Relaxed structures: P-6m2 GaSe(0001) on Cmcm BaPdS2(110)

6 cells of GaSe(0001) on 2 of BaPdS2(110), with [10-10] along [1-10]; the film is strained by −0.6% and −3.0% in the plane and +1.3% along its normal. The learned potential PET-MAD placed the film on the substrate, for up to three pairs of terminations. DFT then relaxed up to 6 Å on each side of the interface, with the rest of the substrate held and the rest of the film rigid, and the same atoms of each slab alone.

The interface (16 Ba, 48 Ga, 16 Pd, 32 S and 48 Se atoms), relaxed in r2SCAN+rVV10:
160
Lattice="0 6.3187 0 -11.2096 0 0 0 0 67.2" pbc="T T F"
S -7.006 4.353 7.025
S -1.401 4.353 7.025
Ba -7.003 1.13 7.235
Ba -1.399 1.13 7.235
S -9.805 6.271 8.056
S -4.2 6.271 8.056
Pd -11.199 4.503 8.901
Pd -8.411 4.508 8.905
Pd -5.594 4.503 8.901
Pd -2.806 4.508 8.905
S -7.004 2.796 9.773
S -1.399 2.796 9.773
S -9.807 4.587 10.853
S -4.202 4.587 10.853
Ba -9.806 1.384 10.957
Ba -4.201 1.384 10.957
Ba -7.006 4.122 12.661
Ba -1.401 4.122 12.661
S -7.006 0.945 12.752
S -1.401 0.945 12.752
S -9.808 2.681 13.854
S -4.204 2.681 13.854
Pd -8.407 0.95 14.661
Pd -5.605 0.95 14.661
Pd -2.802 0.95 14.661
Pd 0 0.95 14.661
S -7.006 5.538 15.467
S -1.401 5.538 15.467
S -9.808 0.955 16.57
S -4.204 0.955 16.57
Ba -9.808 4.097 16.66
Ba -4.204 4.097 16.66
Ba -7.006 0.487 18.381
Ba -1.401 0.487 18.381
S -7.006 3.629 18.472
S -1.401 3.629 18.472
S -9.808 5.365 19.574
S -4.204 5.365 19.574
Pd -8.407 3.634 20.381
Pd -5.605 3.634 20.381
Pd -2.802 3.634 20.381
Pd 0 3.634 20.381
S -7.006 1.904 21.188
S -1.401 1.904 21.188
S -9.808 3.639 22.29
S -4.204 3.639 22.29
Ba -9.808 0.463 22.381
Ba -4.204 0.463 22.381
Ba -7.004 3.183 24.103
Ba -1.405 3.181 24.106
S -7.002 6.303 24.195
S -1.409 6.302 24.198
S -4.205 1.739 25.272
S -9.811 1.754 25.259
Pd -5.614 0.034 26.14
Pd -2.798 0.033 26.142
Pd -8.401 0.056 26.13
Pd -0.01 0.055 26.133
S -7.016 4.613 26.999
S -1.395 4.614 27.004
Ba -9.81 3.414 27.817
Ba -4.206 3.394 27.825
S -9.808 0.203 27.98
S -4.207 0.161 27.998
Se -8.006 1.824 30.964
Se -4.271 1.848 31.046
Se -0.536 1.821 30.958
Se -6.137 4.975 30.975
Se -2.403 4.971 30.977
Se -9.878 4.95 31.057
Ga -9.877 0.799 32.161
Ga -6.154 0.772 32.173
Ga -2.387 0.771 32.17
Ga -7.979 3.925 32.204
Ga -0.562 3.92 32.204
Ga -4.272 3.981 32.218
Ga -9.876 0.782 34.606
Ga -6.144 0.777 34.612
Ga -2.399 0.777 34.611
Ga -8.002 3.934 34.624
Ga -4.271 3.947 34.631
Ga -0.541 3.933 34.624
Se -8.008 1.815 35.805
Se -4.271 1.815 35.805
Se -0.535 1.815 35.805
Se -9.876 4.974 35.805
Se -6.14 4.974 35.805
Se -2.403 4.974 35.805
Se -9.874 0.772 39.115
Se -6.138 0.772 39.115
Se -2.401 0.772 39.115
Se -8.006 3.932 39.115
Se -4.27 3.932 39.115
Se -0.533 3.932 39.115
Ga -9.874 2.894 40.301
Ga -6.138 2.894 40.301
Ga -2.401 2.894 40.301
Ga -8.006 6.054 40.301
Ga -4.27 6.054 40.301
Ga -0.533 6.054 40.301
Ga -9.874 2.896 42.734
Ga -6.138 2.896 42.734
Ga -2.401 2.896 42.734
Ga -8.006 6.055 42.734
Ga -4.269 6.055 42.734
Ga -0.533 6.055 42.734
Se -9.874 0.773 43.922
Se -6.138 0.773 43.922
Se -2.401 0.773 43.922
Se -8.006 3.933 43.922
Se -4.27 3.933 43.922
Se -0.533 3.933 43.922
Se -8.009 1.816 47.231
Se -4.272 1.816 47.231
Se -0.536 1.816 47.231
Se -9.877 4.976 47.231
Se -6.14 4.976 47.231
Se -2.404 4.976 47.231
Ga -9.877 0.78 48.42
Ga -6.14 0.78 48.42
Ga -2.404 0.78 48.42
Ga -8.009 3.939 48.42
Ga -4.272 3.939 48.42
Ga -0.535 3.939 48.42
Ga -9.876 0.778 50.85
Ga -6.14 0.778 50.85
Ga -2.403 0.778 50.85
Ga -8.008 3.938 50.85
Ga -4.271 3.938 50.85
Ga -0.535 3.938 50.85
Se -8.008 1.815 52.039
Se -4.271 1.815 52.039
Se -0.535 1.815 52.039
Se -9.876 4.974 52.039
Se -6.14 4.974 52.039
Se -2.403 4.974 52.039
Se -9.874 0.772 55.349
Se -6.138 0.772 55.349
Se -2.401 0.772 55.349
Se -8.006 3.932 55.349
Se -4.27 3.932 55.349
Se -0.533 3.932 55.349
Ga -9.873 2.895 56.537
Ga -6.137 2.895 56.537
Ga -2.4 2.895 56.537
Ga -8.005 6.054 56.537
Ga -4.269 6.054 56.537
Ga -0.532 6.054 56.537
Ga -9.877 2.897 58.974
Ga -6.14 2.897 58.974
Ga -2.404 2.897 58.974
Ga -8.009 6.056 58.974
Ga -4.272 6.056 58.974
Ga -0.536 6.056 58.974
Se -9.876 0.775 60.164
Se -6.139 0.775 60.164
Se -2.403 0.775 60.164
Se -8.008 3.935 60.164
Se -4.271 3.935 60.164
Se -0.534 3.935 60.164

The strained slab of P-6m2 GaSe(0001) alone (48 Ga and 48 Se atoms), relaxed in r2SCAN+rVV10:
96
Lattice="0 6.3187 0 -11.2096 0 0 0 0 43.2" pbc="T T F"
Se -8.009 1.814 7.014
Se -4.272 1.813 7.015
Se -0.535 1.811 7.013
Se -9.878 4.971 7.014
Se -6.141 4.972 7.015
Se -2.404 4.972 7.015
Ga -9.878 0.774 8.204
Ga -6.143 0.776 8.203
Ga -2.405 0.775 8.204
Ga -8.011 3.935 8.204
Ga -4.274 3.935 8.204
Ga -0.537 3.933 8.204
Ga -9.875 0.771 10.64
Ga -6.139 0.772 10.64
Ga -2.402 0.771 10.64
Ga -8.007 3.931 10.639
Ga -4.271 3.932 10.64
Ga -0.534 3.931 10.64
Se -8.008 1.809 11.828
Se -4.271 1.809 11.828
Se -0.535 1.809 11.828
Se -9.876 4.968 11.828
Se -6.14 4.968 11.828
Se -2.403 4.968 11.828
Se -9.874 0.766 15.138
Se -6.138 0.766 15.138
Se -2.401 0.766 15.138
Se -8.006 3.925 15.138
Se -4.27 3.925 15.138
Se -0.533 3.925 15.138
Ga -9.874 2.888 16.325
Ga -6.138 2.888 16.325
Ga -2.401 2.888 16.325
Ga -8.006 6.048 16.325
Ga -4.27 6.048 16.325
Ga -0.533 6.048 16.325
Ga -9.874 2.889 18.757
Ga -6.138 2.889 18.757
Ga -2.401 2.889 18.757
Ga -8.006 6.049 18.757
Ga -4.269 6.049 18.757
Ga -0.533 6.049 18.757
Se -9.874 0.767 19.945
Se -6.138 0.767 19.945
Se -2.401 0.767 19.945
Se -8.006 3.927 19.945
Se -4.27 3.927 19.945
Se -0.533 3.927 19.945
Se -8.009 1.81 23.255
Se -4.272 1.81 23.255
Se -0.536 1.81 23.255
Se -9.877 4.97 23.255
Se -6.14 4.97 23.255
Se -2.404 4.97 23.255
Ga -9.877 0.773 24.443
Ga -6.14 0.773 24.443
Ga -2.404 0.773 24.443
Ga -8.009 3.933 24.443
Ga -4.272 3.933 24.443
Ga -0.535 3.933 24.443
Ga -9.876 0.772 26.873
Ga -6.14 0.772 26.873
Ga -2.403 0.772 26.873
Ga -8.008 3.932 26.873
Ga -4.271 3.932 26.873
Ga -0.535 3.932 26.873
Se -8.008 1.809 28.062
Se -4.271 1.809 28.062
Se -0.535 1.809 28.062
Se -9.876 4.968 28.062
Se -6.14 4.968 28.062
Se -2.403 4.968 28.062
Se -9.874 0.766 31.372
Se -6.138 0.766 31.372
Se -2.401 0.766 31.372
Se -8.006 3.925 31.372
Se -4.27 3.925 31.372
Se -0.533 3.925 31.372
Ga -9.873 2.888 32.56
Ga -6.137 2.888 32.56
Ga -2.4 2.888 32.56
Ga -8.005 6.048 32.56
Ga -4.269 6.048 32.56
Ga -0.532 6.048 32.56
Ga -9.877 2.891 34.997
Ga -6.14 2.891 34.997
Ga -2.404 2.891 34.997
Ga -8.009 6.05 34.997
Ga -4.272 6.05 34.997
Ga -0.536 6.05 34.997
Se -9.876 0.769 36.187
Se -6.139 0.769 36.187
Se -2.403 0.769 36.187
Se -8.008 3.928 36.187
Se -4.271 3.928 36.187
Se -0.534 3.928 36.187

The interface (16 Ba, 48 Ga, 16 Pd, 32 S and 48 Se atoms), relaxed in r2SCAN+rVV10:
160
Lattice="0 6.3187 0 -11.2096 0 0 0 0 67.2" pbc="T T F"
S -7.006 4.353 7.012
S -1.401 4.353 7.012
Ba -7.003 1.13 7.222
Ba -1.399 1.13 7.222
S -9.805 6.271 8.043
S -4.2 6.271 8.043
Pd -11.199 4.503 8.888
Pd -8.411 4.508 8.893
Pd -5.594 4.503 8.888
Pd -2.806 4.508 8.893
S -7.004 2.796 9.761
S -1.399 2.796 9.761
S -9.807 4.587 10.84
S -4.202 4.587 10.84
Ba -9.806 1.384 10.944
Ba -4.201 1.384 10.944
Ba -7.006 4.122 12.649
Ba -1.401 4.122 12.649
S -7.006 0.945 12.739
S -1.401 0.945 12.739
S -9.808 2.681 13.841
S -4.204 2.681 13.841
Pd -8.407 0.95 14.648
Pd -5.605 0.95 14.648
Pd -2.802 0.95 14.648
Pd 0 0.95 14.648
S -7.006 5.538 15.455
S -1.401 5.538 15.455
S -9.808 0.955 16.558
S -4.204 0.955 16.558
Ba -9.808 4.097 16.648
Ba -4.204 4.097 16.648
Ba -7.006 0.487 18.369
Ba -1.401 0.487 18.369
S -7.006 3.629 18.459
S -1.401 3.629 18.459
S -9.808 5.365 19.562
S -4.204 5.365 19.562
Pd -8.407 3.634 20.368
Pd -5.605 3.634 20.368
Pd -2.802 3.634 20.368
Pd 0 3.634 20.368
S -7.006 1.904 21.175
S -1.401 1.904 21.175
S -9.808 3.639 22.278
S -4.204 3.639 22.278
Ba -9.808 0.463 22.368
Ba -4.204 0.463 22.368
Ba -7.006 3.187 24.101
Ba -1.4 3.186 24.086
S -7.01 6.308 24.202
S -1.393 6.307 24.169
S -9.803 1.751 25.256
S -4.207 1.762 25.251
Pd -8.402 0.051 26.145
Pd -5.608 0.06 26.135
Pd -2.789 0.062 26.108
Pd -0.009 0.051 26.118
S -6.999 4.634 27.016
S -1.405 4.617 26.97
Ba -9.809 3.417 27.804
Ba -4.201 3.423 27.813
S -9.833 0.19 27.988
S -4.174 0.207 27.97
Se -10.387 2.019 31.038
Se -6.645 2.001 30.961
Se -2.906 2.008 30.997
Se -8.507 5.141 30.996
Se -4.788 5.13 31.039
Se -1.041 5.16 30.966
Ga -1.049 0.941 32.184
Ga -8.497 0.953 32.171
Ga -4.787 0.967 32.169
Ga -6.66 4.099 32.213
Ga -2.888 4.128 32.207
Ga -10.392 4.155 32.212
Ga -8.51 0.96 34.614
Ga -4.779 0.962 34.612
Ga -1.043 0.96 34.62
Ga -10.384 4.127 34.63
Ga -6.649 4.114 34.63
Ga -2.905 4.121 34.628
Se -10.382 1.997 35.808
Se -6.646 1.997 35.808
Se -2.909 1.997 35.808
Se -8.514 5.157 35.808
Se -4.777 5.157 35.808
Se -1.041 5.157 35.808
Se -8.516 3.04 39.118
Se -4.78 3.04 39.118
Se -1.043 3.04 39.118
Se -10.385 6.2 39.118
Se -6.648 6.2 39.118
Se -2.912 6.2 39.118
Ga -10.385 2.004 40.306
Ga -6.648 2.004 40.306
Ga -2.912 2.004 40.306
Ga -8.516 5.163 40.306
Ga -4.78 5.163 40.306
Ga -1.043 5.163 40.306
Ga -10.384 2.002 42.737
Ga -6.647 2.002 42.737
Ga -2.911 2.002 42.737
Ga -8.516 5.162 42.737
Ga -4.779 5.162 42.737
Ga -1.043 5.162 42.737
Se -8.516 3.039 43.925
Se -4.779 3.039 43.925
Se -1.043 3.039 43.925
Se -10.384 6.198 43.925
Se -6.647 6.198 43.925
Se -2.911 6.198 43.925
Se -10.382 1.996 47.236
Se -6.646 1.996 47.236
Se -2.909 1.996 47.236
Se -8.514 5.155 47.236
Se -4.777 5.155 47.236
Se -1.041 5.155 47.236
Ga -8.514 0.959 48.422
Ga -4.777 0.959 48.422
Ga -1.041 0.959 48.422
Ga -10.382 4.118 48.422
Ga -6.646 4.118 48.422
Ga -2.909 4.118 48.422
Ga -8.514 0.96 50.854
Ga -4.777 0.96 50.854
Ga -1.041 0.96 50.854
Ga -10.382 4.119 50.854
Ga -6.646 4.119 50.854
Ga -2.909 4.119 50.854
Se -10.382 1.997 52.042
Se -6.646 1.997 52.042
Se -2.909 1.997 52.042
Se -8.514 5.157 52.042
Se -4.777 5.157 52.042
Se -1.041 5.157 52.042
Se -8.516 3.04 55.352
Se -4.78 3.04 55.352
Se -1.043 3.04 55.352
Se -10.385 6.2 55.352
Se -6.648 6.2 55.352
Se -2.912 6.2 55.352
Ga -10.384 2.003 56.539
Ga -6.647 2.003 56.539
Ga -2.911 2.003 56.539
Ga -8.515 5.163 56.539
Ga -4.779 5.163 56.539
Ga -1.042 5.163 56.539
Ga -10.387 2.005 58.976
Ga -6.651 2.005 58.976
Ga -2.914 2.005 58.976
Ga -8.519 5.165 58.976
Ga -4.783 5.165 58.976
Ga -1.046 5.165 58.976
Se -8.518 3.043 60.165
Se -4.782 3.043 60.165
Se -1.045 3.043 60.165
Se -10.386 6.203 60.165
Se -6.65 6.203 60.165
Se -2.913 6.203 60.165

The strained slab of P-6m2 GaSe(0001) alone (48 Ga and 48 Se atoms), relaxed in r2SCAN+rVV10:
96
Lattice="0 6.3187 0 -11.2096 0 0 0 0 43.2" pbc="T T F"
Se -10.38 2.01 7.015
Se -6.644 2.01 7.015
Se -2.906 2.009 7.016
Se -8.511 5.169 7.015
Se -4.775 5.17 7.014
Se -1.039 5.169 7.016
Ga -8.513 0.973 8.205
Ga -4.776 0.972 8.204
Ga -1.039 0.972 8.205
Ga -10.38 4.131 8.204
Ga -6.644 4.132 8.204
Ga -2.909 4.131 8.204
Ga -8.509 0.971 10.641
Ga -4.773 0.97 10.641
Ga -1.037 0.97 10.641
Ga -10.378 4.129 10.641
Ga -6.641 4.129 10.641
Ga -2.905 4.13 10.641
Se -10.379 2.007 11.829
Se -6.642 2.007 11.829
Se -2.905 2.007 11.829
Se -8.51 5.166 11.829
Se -4.774 5.166 11.829
Se -1.037 5.166 11.829
Se -8.513 3.05 15.138
Se -4.776 3.05 15.138
Se -1.04 3.05 15.138
Se -10.381 6.209 15.138
Se -6.644 6.209 15.138
Se -2.908 6.209 15.138
Ga -10.381 2.013 16.327
Ga -6.644 2.013 16.327
Ga -2.908 2.013 16.327
Ga -8.513 5.173 16.327
Ga -4.776 5.173 16.327
Ga -1.04 5.173 16.327
Ga -10.38 2.012 18.757
Ga -6.644 2.012 18.757
Ga -2.907 2.012 18.757
Ga -8.512 5.171 18.757
Ga -4.776 5.171 18.757
Ga -1.039 5.171 18.757
Se -8.512 3.049 19.946
Se -4.776 3.049 19.946
Se -1.039 3.049 19.946
Se -10.38 6.208 19.946
Se -6.644 6.208 19.946
Se -2.907 6.208 19.946
Se -10.379 2.006 23.256
Se -6.642 2.006 23.256
Se -2.906 2.006 23.256
Se -8.51 5.165 23.256
Se -4.774 5.165 23.256
Se -1.037 5.165 23.256
Ga -8.51 0.969 24.443
Ga -4.774 0.969 24.443
Ga -1.037 0.969 24.443
Ga -10.379 4.128 24.443
Ga -6.642 4.128 24.443
Ga -2.906 4.128 24.443
Ga -8.51 0.97 26.875
Ga -4.774 0.97 26.875
Ga -1.037 0.97 26.875
Ga -10.379 4.129 26.875
Ga -6.642 4.129 26.875
Ga -2.905 4.129 26.875
Se -10.379 2.007 28.063
Se -6.642 2.007 28.063
Se -2.905 2.007 28.063
Se -8.51 5.166 28.063
Se -4.774 5.166 28.063
Se -1.037 5.166 28.063
Se -8.513 3.05 31.372
Se -4.776 3.05 31.372
Se -1.04 3.05 31.372
Se -10.381 6.209 31.372
Se -6.644 6.209 31.372
Se -2.908 6.209 31.372
Ga -10.38 2.013 32.56
Ga -6.644 2.013 32.56
Ga -2.907 2.013 32.56
Ga -8.512 5.172 32.56
Ga -4.775 5.172 32.56
Ga -1.039 5.172 32.56
Ga -10.384 2.015 34.996
Ga -6.647 2.015 34.996
Ga -2.911 2.015 34.996
Ga -8.516 5.174 34.996
Ga -4.779 5.174 34.996
Ga -1.043 5.174 34.996
Se -8.514 3.053 36.186
Se -4.778 3.053 36.186
Se -1.042 3.053 36.186
Se -10.383 6.212 36.186
Se -6.646 6.212 36.186
Se -2.91 6.212 36.186
